Relaxed point defects in TiTeSe3Na4 (P21)

Each is one defect in a periodic cell, named by the atoms that it adds and removes. Nearby atoms may have rearranged, and its site needn't be the most stable one. Unless it was free, the lattice is the bulk crystal's, which may come from another functional.

Se in place of one Na atom (Na23Se19Te6Ti6, charge -3), relaxed in r2SCAN+rVV10:
54
Lattice="-0.6112 -8.1121 7.1727 8.0751 -8.1121 -0.6527 7.4639 8.1121 6.5201" pbc="T T T"
Na 8.891 -7.305 1.145
Ti 2.318 -4.016 1.662
Na 5.521 -5.897 2.015
Se 8.49 -4.601 2.614
Se 4.333 -3.383 2.714
Se 6.709 -8.523 2.967
Se 0.699 -4.412 3.446
Se 7.319 -0.864 3.425
Se 3.087 -7.421 3.741
Se 2.966 0.418 3.731
Na 10.04 -1.803 3.984
Na 11.538 -5.035 4.188
Ti 5.334 0.311 4.51
Na 6.729 -11.285 4.629
Na 8.651 -7.023 4.643
Ti 5.124 -8.104 4.749
Na 2.307 -2.05 4.699
Na 8.457 1.507 4.71
Na 6.803 -3.271 4.773
Na 3.5 -4.829 5.082
Na 0.525 -6.742 5.272
Se 12.73 -1.909 5.497
Te 6.048 -6.086 6.143
Se 4.845 -1.663 6.112
Te 6.062 -14.186 6.241
Se 4.567 -9.905 6.17
Te 5.964 2.061 6.585
Te 8.604 -9.902 6.685
Te 8.877 6.104 6.742
Se 10.111 -5.88 6.834
Se 10.262 2.174 6.868
Te 8.823 -1.986 6.972
Se 2.049 -5.64 7.357
Na 11.346 -8.708 7.556
Na 14.375 -2.972 7.564
Na 11.537 -0.728 7.821
Ti 9.475 -11.968 8.113
Ti 9.855 -4.004 8.242
Na 3.849 -7.701 8.313
Na 5.875 -3.386 8.317
Na 6.138 -10.714 8.435
Na 8.099 0.786 8.357
Na 7.87 -7.095 8.602
Na 12.778 -6.079 8.662
Se 11.349 -11.155 9.219
Se 11.954 -3.42 9.205
Se 8.385 -4.319 10.093
Se 5.299 -5.937 10.178
Se 10.678 -7.409 10.276
Se 6.284 -0.524 10.352
Na 9.42 -1.805 10.998
Ti 12.659 -8.145 11.344
Na 10.91 -4.734 11.713
Na 6.046 -3.457 11.809

Se in place of one Na atom (Na23Se19Te6Ti6, charge +2, atomic moments summing to 0.6 μB), loosely relaxed in r2SCAN+rVV10:
54
Lattice="-0.6112 -8.1121 7.1727 8.0751 -8.1121 -0.6527 7.4639 8.1121 6.5201" pbc="T T T"
Se 9.041 -6.633 0.591
Na 4.071 -0.652 1.439
Ti 2.429 -4.174 1.616
Na 5.48 -5.979 2.2
Se 4.362 -3.37 2.698
Se 8.702 -4.104 3.074
Se 6.772 -0.37 3.195
Se 6.793 -8.495 3.251
Se 0.691 -4.396 3.308
Se 3.128 -7.465 3.762
Se 3.13 0.873 3.791
Na 10.261 -1.805 3.946
Na 1.916 -1.69 4.36
Na 6.684 -11.294 4.55
Na 8.552 -6.572 4.555
Na 11.468 -4.688 4.713
Na 8.657 1.306 4.743
Na 6.645 -3.059 4.762
Ti 5.084 -8.095 4.898
Ti 5.096 0.103 4.889
Na 3.275 -4.51 5.094
Na 0.701 -6.759 5.19
Se 12.892 -1.941 5.53
Se 4.595 -10.031 6.235
Se 4.463 -1.79 6.163
Te 6.081 2.118 6.293
Te 6.264 -14.115 6.432
Te 5.72 -5.974 6.392
Te 9.251 5.877 6.415
Te 8.778 -10.436 6.745
Te 8.839 -2.077 6.831
Se 10.157 -6.118 6.901
Se 10.479 2.001 6.906
Se 2.529 -6.112 7.407
Na 14.59 -2.559 7.677
Na 11.523 -0.792 7.84
Na 11.297 -8.855 7.875
Ti 9.703 -4.182 8.186
Na 7.933 -7.319 8.281
Na 6.149 -2.805 8.284
Na 8.15 0.812 8.255
Ti 9.609 -12.393 8.365
Na 6.255 -10.8 8.486
Na 12.818 -5.994 8.484
Se 11.708 -3.45 9.238
Na 4.982 -5.891 9.543
Se 8.008 -4.615 9.873
Se 3.602 -3.418 9.862
Se 6.342 -0.466 10.307
Se 10.869 -7.308 10.504
Na 9.228 -1.865 10.464
Ti 12.843 -8.173 11.42
Na 10.62 -4.506 11.786
Na 6.203 -3.314 11.787

Se in place of one Na atom (Na23Se19Te6Ti6, charge -2, atomic moments summing to 0.6 μB), loosely relaxed in r2SCAN+rVV10:
54
Lattice="-0.6112 -8.1121 7.1727 8.0751 -8.1121 -0.6527 7.4639 8.1121 6.5201" pbc="T T T"
Na 8.806 -7.26 1.212
Ti 2.299 -3.944 1.664
Na 5.398 -5.881 2.035
Se 8.62 -4.486 2.692
Se 4.327 -3.294 2.699
Se 6.729 -8.495 2.986
Se 0.688 -4.357 3.445
Se 7.284 -0.788 3.482
Se 3.072 -7.432 3.722
Na 10.051 -1.855 3.842
Se 2.93 0.603 3.874
Na 11.427 -4.851 4.453
Na 2.28 -1.96 4.636
Ti 5.215 0.26 4.648
Na 6.778 -11.26 4.681
Ti 5.123 -8.073 4.745
Na 8.605 -6.971 4.72
Na 6.762 -3.32 4.722
Na 8.516 1.52 4.68
Na 3.402 -4.818 5.084
Na 0.455 -6.788 5.23
Se 12.688 -1.936 5.448
Te 6.012 -6.039 6.105
Se 4.831 -1.712 6.096
Se 4.645 -9.898 6.182
Te 6.014 -14.218 6.268
Te 5.965 2.13 6.47
Te 8.775 -9.956 6.768
Te 8.86 6.195 6.753
Se 10.129 -5.874 6.903
Te 8.836 -1.998 6.867
Se 10.223 2.243 6.875
Se 1.985 -5.772 7.356
Na 14.349 -2.844 7.6
Na 11.52 -8.86 7.744
Na 11.52 -0.691 7.773
Ti 9.64 -12.071 8.142
Na 6.107 -3.245 8.238
Na 3.562 -8.062 8.324
Ti 9.826 -3.964 8.255
Na 8.093 0.782 8.316
Na 6.228 -10.701 8.43
Na 7.974 -7.127 8.488
Na 12.727 -6.021 8.606
Se 11.913 -3.364 9.229
Se 3.575 -3.369 9.843
Se 5.426 -6.444 9.9
Se 8.317 -4.259 10.089
Se 6.157 -0.456 10.244
Se 10.599 -7.416 10.294
Na 9.567 -1.845 11.071
Ti 12.601 -8.139 11.329
Na 10.914 -4.746 11.713
Na 6.049 -3.381 11.756

Se in place of one Ti atom (Na24Se19Te6Ti5, charge +2), loosely relaxed in r2SCAN+rVV10:
54
Lattice="-0.6112 -8.1121 7.1727 8.0751 -8.1121 -0.6527 7.4639 8.1121 6.5201" pbc="T T T"
Na 8.633 -7.198 1.072
Na 6.743 -3.05 1.179
Ti 2.293 -4.05 1.658
Na 5.279 -6.012 2.026
Se 8.806 -4.424 2.69
Se 4.287 -3.347 2.797
Se 6.911 -0.471 3.066
Se 6.998 -8.437 3.152
Se 0.539 -4.509 3.284
Se 3.476 0.794 3.651
Se 3.236 -7.429 3.81
Na 10.204 -1.918 3.926
Na 1.834 -1.722 3.933
Na 6.813 -11.326 4.587
Na 6.797 -3.316 4.588
Na 8.731 -6.645 4.689
Na 11.713 -4.715 4.677
Na 8.705 1.299 4.657
Ti 5.297 -8.022 4.849
Se 5.26 -0.202 4.834
Na 3.327 -4.804 5.185
Na 0.568 -6.778 5.35
Se 12.775 -1.851 5.547
Se 4.905 -9.929 6.178
Te 6.055 -14.045 6.267
Te 6.103 -5.947 6.286
Te 6.139 1.757 6.29
Se 3.311 -2.116 6.405
Te 8.997 -10.045 6.719
Te 8.665 -1.996 6.725
Te 8.907 6.135 6.772
Se 10.348 -5.883 6.903
Se 10.256 2.181 6.868
Se 2.222 -6.008 7.614
Na 11.328 -0.696 7.734
Na 14.35 -2.557 7.755
Na 11.601 -8.672 8.083
Ti 9.905 -12.172 8.215
Ti 9.71 -3.986 8.182
Na 6.109 -2.767 8.309
Na 3.509 -8.784 8.355
Na 8.231 -7.104 8.373
Na 8.235 0.764 8.455
Na 12.875 -5.835 8.688
Na 4.966 -5.912 9.249
Se 11.706 -3.243 9.239
Se 8.071 -4.432 9.918
Se 3.77 -3.375 10.022
Se 6.167 -0.346 10.304
Se 10.588 -7.39 10.399
Na 9.678 -1.878 11.062
Ti 12.631 -8.035 11.421
Na 10.867 -4.728 11.718
Na 6.238 -3.051 11.805

Se in place of one Ti atom (Na24Se19Te6Ti5, charge +4), loosely relaxed in r2SCAN+rVV10:
54
Lattice="-0.6112 -8.1121 7.1727 8.0751 -8.1121 -0.6527 7.4639 8.1121 6.5201" pbc="T T T"
Na 8.454 -7.487 0.974
Ti 2.35 -4.071 1.636
Na 5.288 -6.11 2.038
Se 4.387 -3.39 2.712
Se 8.705 -4.151 2.891
Se 3.08 1.167 2.903
Se 6.967 -8.462 3.228
Se 0.683 -4.484 3.343
Se 6.793 -0.374 3.498
Na 1.858 -1.647 3.841
Se 3.196 -7.471 3.86
Na 10.125 -1.706 3.85
Na 6.837 -11.301 4.492
Na 8.51 -6.494 4.677
Na 6.575 -3.327 4.692
Na 8.789 1.526 4.666
Ti 5.241 -8.1 4.91
Na 3.361 -4.814 5.049
Na 11.438 -4.263 4.964
Na 0.565 -6.891 5.266
Se 12.838 -1.709 5.568
Se 6.065 -0.045 5.674
Se 4.85 -10.082 6.11
Se 3.609 -2.051 6.134
Te 6.166 -14.028 6.203
Te 6.113 2.366 6.276
Te 5.954 -6.086 6.499
Te 9.461 -10.809 6.554
Te 8.784 -2.135 6.653
Se 10.304 -6.037 6.849
Te 8.952 6.093 6.752
Se 10.313 2.115 6.885
Se 2.313 -6.309 7.788
Na 14.39 -2.599 7.758
Na 11.315 -0.723 7.785
Na 11.522 -8.697 7.99
Na 6.192 -11.448 8.125
Ti 9.715 -4.116 8.183
Na 6.084 -2.845 8.207
Na 3.71 -8.98 8.395
Na 8.183 -7.149 8.419
Na 8.226 0.847 8.443
Na 12.869 -5.862 8.641
Ti 10.011 -12.559 8.694
Se 11.708 -3.309 9.161
Na 5.215 -5.84 9.703
Se 8.028 -4.429 9.891
Se 3.809 -3.319 10.134
Se 6.119 -0.314 10.162
Se 10.6 -7.296 10.343
Na 9.662 -1.946 11.012
Ti 12.644 -7.966 11.339
Na 10.963 -4.682 11.774
Na 6.299 -2.874 11.751

Se in place of one Ti atom (Na24Se19Te6Ti5, charge -2), relaxed in r2SCAN+rVV10:
54
Lattice="-0.6112 -8.1121 7.1727 8.0751 -8.1121 -0.6527 7.4639 8.1121 6.5201" pbc="T T T"
Te 1.523 -1.905 0.254
Na 8.797 -7.311 1.17
Na 4.179 -0.633 1.437
Ti 2.32 -4.052 1.613
Na 5.462 -5.987 1.956
Se 4.379 -3.445 2.607
Se 8.654 -4.509 2.702
Se 7.229 -0.492 2.986
Se 6.775 -8.513 3.055
Se 0.791 -4.367 3.491
Na 9.974 -1.759 3.694
Se 3.115 -7.438 3.792
Se 2.98 0.799 3.865
Na 2.107 -1.896 4.433
Na 6.801 -11.266 4.615
Na 6.724 -3.154 4.605
Se 4.898 -0.605 4.644
Na 8.579 -6.776 4.67
Na 11.608 -4.75 4.658
Ti 5.152 -8.105 4.831
Na 8.445 1.351 4.795
Na 3.434 -4.8 5.13
Na 0.624 -6.751 5.325
Se 12.737 -1.673 5.519
Se 4.659 -10.008 6.13
Te 6.146 -14.046 6.222
Te 6.018 -6.131 6.315
Se 4.437 -2.296 6.314
Te 6.22 2.605 6.462
Te 8.794 -1.961 6.749
Te 8.851 -10.112 6.76
Se 10.175 -5.864 6.857
Se 10.34 2.12 6.864
Se 2.225 -5.919 7.545
Na 14.395 -2.901 7.555
Na 11.497 -8.852 7.822
Na 11.432 -0.69 7.843
Ti 9.745 -12.161 8.199
Ti 9.697 -3.983 8.192
Na 6.311 -10.803 8.33
Na 8.194 -7.244 8.334
Na 8.057 0.987 8.313
Na 12.764 -5.904 8.403
Na 6.265 -2.718 8.418
Se 11.735 -3.33 9.216
Na 4.971 -6.014 9.894
Se 8.092 -4.392 9.976
Se 3.655 -3.357 9.97
Se 10.677 -7.323 10.236
Se 6.266 -0.36 10.272
Na 9.538 -1.888 10.993
Ti 12.67 -7.966 11.328
Na 10.898 -4.745 11.717
Na 6.195 -3.044 11.925

Se in place of one Ti atom (Na24Se19Te6Ti5, charge -4), loosely relaxed in r2SCAN+rVV10:
54
Lattice="-0.6112 -8.1121 7.1727 8.0751 -8.1121 -0.6527 7.4639 8.1121 6.5201" pbc="T T T"
Na 8.667 -7.475 0.917
Na 4.077 -0.734 1.441
Ti 2.374 -4.032 1.649
Na 5.669 -5.769 1.968
Se 4.419 -3.344 2.648
Se 8.361 -4.268 2.654
Se 6.778 0.019 2.748
Se 6.617 -8.498 2.914
Se 2.568 0.471 3.437
Se 0.901 -4.239 3.574
Se 2.976 -7.476 3.798
Na 10.462 -2.163 4.127
Na 8.559 -6.692 4.337
Na 6.519 -2.096 4.56
Na 6.953 -11.143 4.665
Ti 5.066 -8.16 4.732
Na 8.312 1.301 4.718
Na 2.649 -1.806 4.86
Na 3.488 -4.868 5.055
Na 4.015 1.946 5.129
Na 0.571 -6.619 5.21
Se 12.966 -1.568 5.687
Te 6.108 -13.936 6.135
Se 4.637 -10.077 6.053
Te 6.037 -6.246 6.135
Se 10.078 -5.705 6.62
Se 4.697 -2.748 6.565
Te 8.967 6.039 6.643
Se 5.326 -0.213 6.694
Te 6.398 2.691 6.656
Te 8.977 -1.824 6.762
Te 8.948 -9.992 6.858
Se 10.408 2.136 6.896
Se 2.014 -5.747 7.418
Na 14.461 -2.893 7.733
Na 11.527 -0.6 7.91
Na 11.667 -9.309 8.09
Ti 9.799 -3.932 8.105
Na 12.543 -6.207 8.181
Ti 9.603 -12.145 8.304
Na 6.32 -10.399 8.34
Na 8.253 -7.203 8.324
Na 8.097 0.855 8.314
Na 6.575 -2.532 8.458
Na 4.537 -5.98 8.976
Se 11.865 -3.475 9.143
Se 8.233 -4.354 9.928
Se 10.666 -7.516 10.23
Se 3.509 -3.655 10.28
Se 6.357 -0.438 10.443
Na 9.53 -1.926 10.984
Ti 12.721 -7.941 11.369
Na 10.827 -4.809 11.612
Na 6.069 -3.156 11.839

Se in place of one Ti atom (Na24Se19Te6Ti5, charge +1, atomic moments summing to 0.6 μB), loosely relaxed in r2SCAN+rVV10:
54
Lattice="-0.6112 -8.1121 7.1727 8.0751 -8.1121 -0.6527 7.4639 8.1121 6.5201" pbc="T T T"
Na 8.648 -7.259 1.083
Na 4.158 -0.715 1.276
Ti 2.285 -4.055 1.652
Na 5.331 -5.961 2.034
Se 8.761 -4.498 2.727
Se 4.287 -3.347 2.743
Se 7.066 -0.507 2.952
Se 6.963 -8.477 3.149
Se 0.568 -4.483 3.328
Se 3.411 0.825 3.709
Se 3.214 -7.402 3.79
Na 10.02 -1.853 3.805
Na 1.872 -1.741 4.056
Na 6.806 -11.3 4.607
Na 6.697 -3.166 4.563
Na 8.628 1.3 4.644
Na 8.722 -6.676 4.682
Na 11.619 -4.641 4.702
Ti 5.259 -8.028 4.84
Se 5.198 -0.109 4.972
Na 3.357 -4.705 5.229
Na 0.572 -6.758 5.335
Se 12.741 -1.855 5.532
Se 4.822 -9.935 6.157
Te 6.095 -5.944 6.236
Te 6.07 -14.063 6.281
Se 3.831 -1.8 6.307
Te 6.11 1.94 6.379
Te 9.095 -10.248 6.701
Te 8.7 -2.011 6.719
Te 8.888 6.122 6.761
Se 10.31 -5.927 6.918
Se 10.243 2.169 6.86
Se 2.266 -6.093 7.603
Na 14.338 -2.614 7.733
Na 11.348 -0.692 7.752
Ti 9.877 -12.291 8.25
Na 11.526 -8.766 8.163
Ti 9.698 -4.013 8.183
Na 6.099 -2.778 8.241
Na 6.302 -10.967 8.338
Na 8.189 -7.208 8.324
Na 8.195 0.764 8.428
Na 12.836 -5.881 8.661
Se 11.706 -3.275 9.228
Na 5.012 -6.007 9.268
Se 8.062 -4.43 9.918
Se 3.775 -3.436 9.979
Se 6.158 -0.357 10.308
Se 10.592 -7.363 10.42
Na 9.634 -1.869 11.031
Ti 12.628 -8.037 11.428
Na 10.881 -4.711 11.735
Na 6.2 -3.095 11.798

Se in place of one Ti atom (Na24Se19Te6Ti5, charge -1, atomic moments summing to 0.6 μB), relaxed in r2SCAN+rVV10:
54
Lattice="-0.6112 -8.1121 7.1727 8.0751 -8.1121 -0.6527 7.4639 8.1121 6.5201" pbc="T T T"
Na 8.675 -7.318 1.124
Na 4.194 -0.671 1.374
Ti 2.328 -4.013 1.65
Na 5.422 -5.917 2.044
Se 8.689 -4.521 2.731
Se 4.348 -3.338 2.693
Se 7.105 -0.449 2.941
Se 6.814 -8.509 3.073
Se 0.733 -4.402 3.456
Na 9.866 -1.765 3.635
Se 3.138 -7.43 3.769
Se 3.198 0.714 3.881
Na 2.094 -1.907 4.458
Na 6.79 -11.292 4.625
Na 11.555 -4.665 4.625
Na 6.712 -2.915 4.559
Na 8.622 -6.747 4.651
Na 8.534 1.34 4.684
Ti 5.171 -8.092 4.828
Na 3.383 -4.83 5.163
Na 0.585 -6.781 5.34
Se 4.909 -0.018 5.406
Se 12.731 -1.779 5.478
Se 4.67 -10.002 6.12
Te 6.081 -14.101 6.237
Te 6.029 -6.07 6.277
Se 4.476 -2.262 6.263
Te 6.206 2.459 6.434
Te 8.832 -1.952 6.739
Te 8.869 -10.182 6.768
Te 8.909 6.166 6.763
Se 10.22 -5.891 6.851
Se 10.318 2.201 6.858
Se 2.219 -6.039 7.602
Na 14.347 -2.866 7.605
Na 11.486 -0.673 7.801
Na 11.485 -8.918 7.869
Ti 9.767 -12.224 8.209
Ti 9.738 -3.989 8.167
Na 6.309 -10.811 8.334
Na 8.176 -7.278 8.3
Na 6.292 -2.756 8.373
Na 8.152 0.927 8.351
Na 12.773 -5.958 8.472
Se 11.778 -3.339 9.192
Na 4.953 -6.072 9.54
Se 3.698 -3.428 9.934
Se 8.138 -4.38 9.954
Se 6.222 -0.367 10.239
Se 10.636 -7.369 10.258
Na 9.579 -1.886 10.993
Ti 12.641 -8.028 11.324
Na 10.896 -4.744 11.675
Na 6.178 -3.091 11.829

Se in place of one Ti atom (Na24Se19Te6Ti5, charge -3, atomic moments summing to 0.6 μB), relaxed in r2SCAN+rVV10:
54
Lattice="-0.6112 -8.1121 7.1727 8.0751 -8.1121 -0.6527 7.4639 8.1121 6.5201" pbc="T T T"
Te 1.52 -1.91 0.242
Na 8.897 -7.339 1.233
Na 4.288 -0.518 1.408
Ti 2.424 -3.96 1.631
Na 5.66 -5.861 2.061
Se 8.624 -4.52 2.632
Se 4.454 -3.322 2.665
Se 6.739 -8.571 2.929
Se 7.246 -0.392 2.914
Na 5.559 1.848 3.287
Se 0.851 -4.354 3.445
Na 9.84 -1.771 3.574
Se 3.083 -7.497 3.734
Se 3.038 0.598 3.879
Na 8.61 -6.942 4.546
Na 11.412 -4.905 4.541
Na 6.855 -11.299 4.568
Na 2.401 -1.973 4.618
Ti 5.14 -8.199 4.734
Na 6.547 -2.429 4.652
Na 8.6 1.321 4.741
Na 3.476 -4.949 5.041
Na 0.627 -6.744 5.303
Se 12.796 -1.645 5.495
Se 4.661 -10.099 6.071
Te 6.165 -14.057 6.219
Te 6.024 -6.268 6.183
Se 4.899 -0.264 6.251
Te 6.21 2.605 6.315
Se 4.486 -2.708 6.47
Te 8.864 -10.134 6.729
Se 9.946 -5.714 6.751
Te 8.843 -1.803 6.787
Se 10.402 2.232 6.86
Se 2.237 -5.968 7.514
Na 14.407 -2.941 7.535
Na 11.54 -0.632 7.815
Na 11.507 -9.131 7.936
Na 12.537 -6.117 8.069
Ti 9.77 -12.201 8.168
Ti 9.72 -3.874 8.166
Na 6.35 -10.711 8.33
Na 8.176 -7.248 8.268
Na 8.081 1.048 8.28
Na 6.347 -2.742 8.466
Se 11.848 -3.417 9.097
Se 8.206 -4.313 10.015
Se 3.621 -3.476 10.09
Se 10.698 -7.349 10.166
Se 6.307 -0.362 10.263
Na 9.55 -1.891 11.028
Ti 12.703 -7.949 11.294
Na 10.964 -4.743 11.627
Na 6.188 -3 11.849

Te in place of one Na atom (Na23Se18Te7Ti6, charge +1), loosely relaxed in r2SCAN+rVV10:
54
Lattice="-0.6112 -8.1121 7.1727 8.0751 -8.1121 -0.6527 7.4639 8.1121 6.5201" pbc="T T T"
Na 8.81 -7.263 1.166
Na 3.977 -1.111 1.264
Ti 2.286 -4.092 1.685
Na 5.397 -6.02 1.971
Se 4.345 -3.46 2.73
Se 8.668 -4.371 2.829
Se 6.875 -8.445 3.15
Se 6.825 -0.318 3.145
Se 0.682 -4.467 3.467
Se 3.208 0.748 3.697
Se 3.154 -7.463 3.822
Na 10.19 -1.776 3.997
Na 11.53 -4.696 4.531
Na 2.103 -1.883 4.476
Na 6.841 -11.38 4.694
Na 8.708 -6.764 4.694
Na 6.738 -3.112 4.655
Na 8.619 1.473 4.695
Ti 5.161 -8.19 4.824
Ti 5.203 0.111 4.911
Na 3.439 -4.771 5.086
Na 0.6 -6.867 5.311
Se 12.786 -1.83 5.546
Se 4.681 -10.108 6.09
Se 4.63 -1.799 6.154
Te 6.172 -14.131 6.296
Te 6.05 -6.069 6.304
Te 6.046 2.119 6.358
Te 8.764 -9.902 6.792
Te 8.76 -1.987 6.782
Te 8.821 6.05 6.762
Se 10.268 -5.884 6.864
Se 10.268 2.124 6.907
Se 2.153 -5.619 7.48
Na 14.353 -2.752 7.737
Na 11.47 -8.674 7.814
Na 11.395 -0.707 7.772
Ti 9.769 -3.989 8.19
Ti 9.645 -11.855 8.298
Na 6.25 -10.875 8.355
Na 6.167 -2.858 8.4
Na 8.111 0.789 8.365
Na 8.221 -7.147 8.487
Te 4.39 -6.529 8.634
Na 12.845 -5.919 8.63
Se 11.802 -3.304 9.207
Se 8.163 -4.402 9.955
Se 3.549 -3.116 9.967
Se 6.21 -0.404 10.287
Se 10.652 -7.34 10.372
Na 9.515 -1.934 10.995
Ti 12.674 -8.059 11.389
Na 10.946 -4.74 11.761
Na 6.119 -3.226 11.809

Te in place of one Na atom (Na23Se18Te7Ti6, charge +3), loosely relaxed in r2SCAN+rVV10:
54
Lattice="-0.6112 -8.1121 7.1727 8.0751 -8.1121 -0.6527 7.4639 8.1121 6.5201" pbc="T T T"
Te 1.343 -1.676 0.3
Te 8.862 -7.221 1.106
Ti 2.292 -3.815 1.761
Na 5.176 -5.898 2.082
Se 8.601 -4.628 2.644
Se 4.337 -3.241 2.754
Se 6.771 -8.541 3.056
Se 6.832 -0.432 3.128
Se 0.697 -4.316 3.485
Se 3.117 -7.384 3.645
Na 10.197 -1.803 3.846
Se 3.128 0.722 3.855
Na 6.75 -11.201 4.591
Na 2.119 -1.839 4.599
Na 11.469 -4.775 4.681
Na 6.727 -3.241 4.723
Na 8.661 1.314 4.677
Ti 5.079 -8.09 4.787
Na 8.538 -6.846 4.774
Ti 5.183 -0.02 4.874
Na 3.371 -4.711 5.091
Na 0.618 -6.722 5.2
Se 12.78 -2.061 5.436
Se 4.547 -10.024 6.046
Se 4.649 -1.89 6.205
Te 5.836 -6.085 6.336
Te 6.068 2.036 6.265
Te 6.159 -14.364 6.548
Te 8.892 -2.061 6.681
Te 8.786 -10.159 6.785
Se 10.148 2.544 6.795
Se 10.199 -6.06 6.922
Se 2.232 -6.081 7.597
Na 14.311 -2.882 7.674
Na 11.538 -0.795 7.742
Na 11.41 -8.803 7.794
Ti 9.707 -12.131 8.201
Ti 9.755 -4.094 8.15
Na 6.187 -10.837 8.302
Na 6.333 -2.704 8.344
Na 8.202 0.867 8.255
Na 8.037 -7.231 8.387
Na 3.635 -8.727 8.469
Na 12.807 -6.046 8.504
Se 11.796 -3.423 9.158
Na 4.932 -5.884 9.493
Se 8.114 -4.47 9.922
Se 3.591 -3.343 9.908
Se 6.341 -0.465 10.31
Se 10.814 -7.339 10.482
Na 9.448 -1.827 10.758
Ti 12.768 -8.278 11.387
Na 10.854 -4.603 11.645
Na 6.247 -3.327 11.854

Te in place of one Na atom (Na23Se18Te7Ti6, charge -1), loosely relaxed in r2SCAN+rVV10:
54
Lattice="-0.6112 -8.1121 7.1727 8.0751 -8.1121 -0.6527 7.4639 8.1121 6.5201" pbc="T T T"
Na 8.743 -7.288 1.227
Ti 2.306 -3.927 1.665
Na 5.362 -5.879 2.071
Se 8.712 -4.41 2.747
Se 4.335 -3.254 2.691
Se 6.752 -8.494 2.992
Se 7.077 -0.546 3.336
Se 0.697 -4.363 3.443
Se 3.086 -7.427 3.718
Na 10.039 -1.858 3.842
Se 2.855 0.584 3.965
Na 11.465 -4.815 4.495
Na 2.193 -1.992 4.647
Na 6.809 -11.242 4.674
Ti 5.145 -8.048 4.74
Na 8.587 -6.872 4.717
Na 6.783 -3.248 4.699
Na 8.563 1.508 4.727
Ti 5.088 0.212 4.796
Na 3.39 -4.816 5.114
Na 0.428 -6.819 5.198
Se 12.675 -1.995 5.39
Te 6.036 -5.98 6.041
Se 4.793 -1.785 6.124
Se 4.705 -9.885 6.183
Te 5.993 -14.252 6.271
Te 5.97 2.08 6.512
Te 8.834 6.19 6.736
Te 8.879 -10.011 6.847
Te 8.871 -1.933 6.791
Se 10.19 -5.837 6.9
Se 10.25 2.28 6.871
Se 1.923 -5.868 7.358
Na 14.347 -2.84 7.597
Na 11.566 -0.672 7.738
Na 11.594 -8.828 7.779
Ti 9.718 -12.168 8.141
Ti 9.871 -3.914 8.219
Na 6.306 -3.023 8.264
Na 8.158 0.807 8.338
Na 6.261 -10.744 8.393
Na 3.362 -8.368 8.372
Na 8.081 -7.077 8.394
Na 12.757 -5.993 8.66
Se 11.945 -3.331 9.217
Se 3.815 -3.68 9.738
Te 5.26 -6.304 9.78
Se 8.385 -4.242 10.063
Se 6.134 -0.476 10.215
Se 10.577 -7.457 10.282
Na 9.648 -1.849 11.097
Ti 12.589 -8.169 11.32
Na 10.939 -4.748 11.686
Na 6.154 -3.323 11.8

Te in place of one Na atom (Na23Se18Te7Ti6, charge -3), loosely relaxed in r2SCAN+rVV10:
54
Lattice="-0.6112 -8.1121 7.1727 8.0751 -8.1121 -0.6527 7.4639 8.1121 6.5201" pbc="T T T"
Na 8.87 -7.263 1.19
Ti 2.329 -3.978 1.662
Na 5.552 -5.853 2.054
Se 8.442 -4.598 2.605
Se 4.331 -3.327 2.722
Se 6.734 -8.528 2.935
Se 0.705 -4.409 3.431
Se 7.338 -0.912 3.511
Se 3.105 -7.402 3.72
Se 2.964 0.46 3.809
Na 10.036 -1.831 3.995
Na 11.566 -4.983 4.256
Na 6.733 -11.301 4.616
Ti 5.332 0.231 4.562
Ti 5.145 -8.107 4.713
Na 8.643 -7.025 4.657
Na 2.26 -2.038 4.661
Na 8.542 1.471 4.677
Na 6.833 -3.321 4.822
Na 3.49 -4.805 5.117
Na 0.535 -6.754 5.284
Se 12.738 -1.948 5.467
Se 4.587 -9.924 6.148
Te 6.051 -6.102 6.063
Se 4.812 -1.707 6.118
Te 6.063 -14.235 6.248
Te 6.014 2.04 6.541
Te 8.586 -9.909 6.648
Se 10.118 -5.869 6.847
Te 8.89 6.178 6.769
Se 10.282 2.229 6.86
Te 8.858 -1.957 6.998
Se 2.051 -5.668 7.386
Na 11.286 -8.723 7.54
Na 14.394 -2.923 7.57
Na 11.592 -0.696 7.795
Ti 9.435 -11.976 8.107
Na 3.587 -8.003 8.279
Ti 9.892 -3.979 8.264
Na 6.147 -10.669 8.446
Na 6.01 -3.114 8.392
Na 8.156 0.826 8.374
Na 7.929 -7.184 8.536
Na 12.749 -6.1 8.601
Se 11.291 -11.148 9.218
Se 12.015 -3.427 9.182
Te 5.344 -5.935 9.91
Se 8.48 -4.261 10.145
Se 10.666 -7.422 10.285
Se 6.278 -0.519 10.317
Na 9.515 -1.784 11.04
Ti 12.657 -8.168 11.326
Na 10.972 -4.728 11.707
Na 6.147 -3.422 11.844

Te in place of one Na atom (Na23Se18Te7Ti6, charge +2, atomic moments summing to 0.6 μB), relaxed in r2SCAN+rVV10:
54
Lattice="-0.6112 -8.1121 7.1727 8.0751 -8.1121 -0.6527 7.4639 8.1121 6.5201" pbc="T T T"
Na 8.742 -7.331 1.169
Na 3.99 -1.04 1.353
Ti 2.296 -4.085 1.684
Na 5.362 -6.028 1.948
Se 4.358 -3.458 2.731
Se 8.708 -4.34 2.843
Se 6.718 -0.21 3.023
Se 6.883 -8.426 3.213
Se 0.68 -4.463 3.458
Se 3.162 0.796 3.718
Se 3.148 -7.464 3.815
Na 10.204 -1.802 3.978
Na 2.077 -1.886 4.435
Na 11.539 -4.664 4.634
Na 6.717 -3.109 4.638
Na 6.823 -11.363 4.686
Na 8.703 -6.712 4.716
Na 8.614 1.459 4.686
Ti 5.143 -8.158 4.852
Ti 5.164 0.127 4.909
Na 3.396 -4.773 5.078
Na 0.562 -6.902 5.238
Se 12.78 -1.877 5.497
Se 4.677 -10.05 6.146
Se 4.619 -1.798 6.127
Te 6.172 -14.151 6.274
Te 6.01 -6.039 6.395
Te 6.052 2.105 6.361
Te 8.775 -1.994 6.731
Te 8.836 -9.963 6.83
Te 8.848 6.079 6.776
Se 10.283 -5.907 6.892
Se 10.258 2.134 6.89
Se 2.076 -5.737 7.47
Na 14.358 -2.748 7.726
Na 11.391 -0.706 7.736
Na 11.548 -8.692 7.831
Ti 9.77 -3.988 8.183
Ti 9.668 -11.95 8.281
Na 6.263 -10.897 8.345
Na 8.121 0.789 8.34
Na 6.254 -2.774 8.359
Na 8.245 -7.155 8.484
Na 12.848 -5.897 8.659
Te 4.382 -6.317 8.771
Se 11.79 -3.283 9.222
Se 8.15 -4.412 9.929
Se 3.689 -3.339 9.921
Se 6.171 -0.419 10.24
Se 10.637 -7.379 10.362
Na 9.536 -1.947 11.006
Ti 12.667 -8.082 11.369
Na 10.952 -4.753 11.765
Na 6.188 -3.22 11.832
